Relaxed crystal structures

Cs3BiF6 (Fm-3m), relaxed in HSE06:
{"group": "Fm-3m", "cell": {"a": 10.167}, "sites": [["Cs", "4a", 0, 0, 0], ["Cs", "8c", 0.25, 0.25, 0.25], ["Bi", "4b", 0.5, 0.5, 0.5], ["F", "24e", 0.2782, 0, 0]]}

Cs3AlF6 (Fm-3m), relaxed in HSE06:
{"group": "Fm-3m", "cell": {"a": 9.334}, "sites": [["Cs", "4a", 0, 0, 0], ["Cs", "8c", 0.25, 0.25, 0.25], ["Al", "4b", 0.5, 0.5, 0.5], ["F", "24e", 0.3046, 0, 0]]}

Tl3AlF6 (Fm-3m), relaxed in HSE06:
{"group": "Fm-3m", "cell": {"a": 8.971}, "sites": [["Tl", "4a", 0, 0, 0], ["Tl", "8c", 0.25, 0.25, 0.25], ["Al", "4b", 0.5, 0.5, 0.5], ["F", "24e", 0.2975, 0, 0]]}

K3BiF6 (Fm-3m), relaxed in HSE06:
{"group": "Fm-3m", "cell": {"a": 9.515}, "sites": [["K", "4a", 0, 0, 0], ["K", "8c", 0.25, 0.25, 0.25], ["Bi", "4b", 0.5, 0.5, 0.5], ["F", "24e", 0.2645, 0, 0]]}

Bi(HF2)3 (Pm-3), relaxed in HSE06:
{"group": "Pm-3", "cell": {"a": 4.571}, "sites": [["Bi", "1a", 0, 0, 0], ["H", "3c", 0, 0.5, 0.5], ["F", "6f", 0.2548, 0, 0.5]]}

Bi(HF2)3 (R3), relaxed in HSE06:
{"group": "R3", "cell": {"a": 6.971, "c": 8.935}, "sites": [["Bi", "3a", 0, 0, 0.031], ["H", "9b", 0.2269, 0.8775, 0.2759], ["F", "9b", 0.0378, 0.794, 0.1873], ["F", "9b", 0.3595, 0.938, 0.3397]]}

La(HF2)3 (Pm-3), relaxed in HSE06:
{"group": "Pm-3", "cell": {"a": 4.64}, "sites": [["La", "1a", 0, 0, 0], ["H", "3c", 0, 0.5, 0.5], ["F", "6f", 0.2578, 0, 0.5]]}

Li3BiF6 (Fm-3m), relaxed in HSE06:
{"group": "Fm-3m", "cell": {"a": 7.373}, "sites": [["Bi", "4a", 0, 0, 0], ["Li", "4b", 0.5, 0.5, 0.5], ["Li", "8c", 0.25, 0.25, 0.25], ["F", "24d", 0, 0.25, 0.25]]}

Tl3YF6 (Fm-3m), relaxed in HSE06:
{"group": "Fm-3m", "cell": {"a": 9.622}, "sites": [["Tl", "4a", 0, 0, 0], ["Tl", "8c", 0.25, 0.25, 0.25], ["Y", "4b", 0.5, 0.5, 0.5], ["F", "24e", 0.2757, 0, 0]]}

Ac(HF2)3 (Pm-3), relaxed in HSE06:
{"group": "Pm-3", "cell": {"a": 4.743}, "sites": [["Ac", "1a", 0, 0, 0], ["H", "3c", 0, 0.5, 0.5], ["F", "6f", 0.2625, 0, 0.5]]}
